Crystal record: RuPd8 (I4/mmm)

The starting structure is a guess, made by putting other elements into a structure that a learned potential had relaxed, and scaling its cell.

We optimised the atoms and lattice with plane-wave r2SCAN in our DFT code, keeping the symmetry. We then ran PBEsol+SOC (VASP) on the result. For comparison we relaxed it with the hybrid HSE06 (our DFT code) and PBEsol (our DFT code).

Computing times, on virtual CPUs of a shared AMD EPYC server
Method | k-points | One run
r2SCAN (our DFT code) | 9×9×9 | 89 s on 2 CPUs
PBEsol (our DFT code) | 9×9×9 | 2 min on 1 CPU
PBEsol+SOC (VASP) | 9×9×9 | not given
MS1 (VASP) | 9×9×9 | not given
r2SCAN+D3(BJ)-ATM (our DFT code) | 9×9×9 | 1.7 min on 1 CPU
HSE06 (our DFT code) | 9×9×9 | 1.9 min on 16 CPUs
PBEsol+DMFT (w2dynamics) | 10×10×10 | not given
One run is the wall time to compute the 9-atom cell from scratch, at fixed geometry with those k-points, plus any analysis of its bands, orbitals and charges, which differs between methods. DMFT's k-points and times are for primitive cells, which can have fewer atoms, and one run covers its bands and all the iterations of its loop.

r2SCAN tends to overstate a metal's moments. HSE06 tends to make a metal's bands too wide and its moments too large, so a GGA is often nearer to measurement. The density of states is a broadened average over interpolated bands, and can be 20% or more from the value at the Fermi level itself. Bulk RuPd8 was computed with parallel spins. At its relaxed geometry under PBEsol, the lower of two antiparallel starts ends about 30 meV per magnetic atom higher, and no other order was tried. That test may not hold for r2SCAN, which finds much larger moments.

Property | Method and value
Formation energy (eV/atom) | r2SCAN gives 0.028, HSE06 gives −0.072, PBEsol gives 0.071
Spin moment per atom (μB) | r2SCAN gives 0.66, HSE06 gives 0.69, PBEsol gives 0.38, PBEsol+SOC gives 0.42
Volume per atom (Å³) | r2SCAN gives 14.97, HSE06 gives 14.98, PBEsol gives 14.47
Bulk modulus (GPa) | r2SCAN gives 185, PBEsol gives 208
Density of states at E_F (states/eV per atom) | r2SCAN gives 0.86, HSE06 gives 0.53, PBEsol gives 1.56, PBEsol+SOC gives 1.54
Shear modulus (GPa) | r2SCAN gives 69, PBEsol gives 70
Debye temperature from elasticity (K) | r2SCAN gives 329, PBEsol gives 330

It has no band gap in r2SCAN, and the states at the Fermi level are mainly Pd d. It has none in HSE06 either. In Quantum ESPRESSO, PBEsol converged to another spin state. Dynamical mean-field theory (PBEsol+DMFT in w2dynamics; U = 5.1 eV and J = 0.7 eV on Pd d; U = 4.7 eV and J = 0.62 eV on Ru d) describes the paramagnet at 600 K. Such results depend on U and J. The paramagnet is a bad metal, in which d electrons of Ru scatter too strongly to form quasiparticles, so it has no mass enhancement. It has unscreened d moments of up to 1.5 μB.

At 0 K, PBEsol finds no imaginary vibration at the zone centre. In r2SCAN it is unstable against its elements.

Tetragonal, I4/mmm (No. 139), with a = 8.305 Å, c = 3.906 Å
Ru 2a (0, 0, 0)
Pd 8h (0.336, 0.336, 0), 8i (0, 0.331, 0)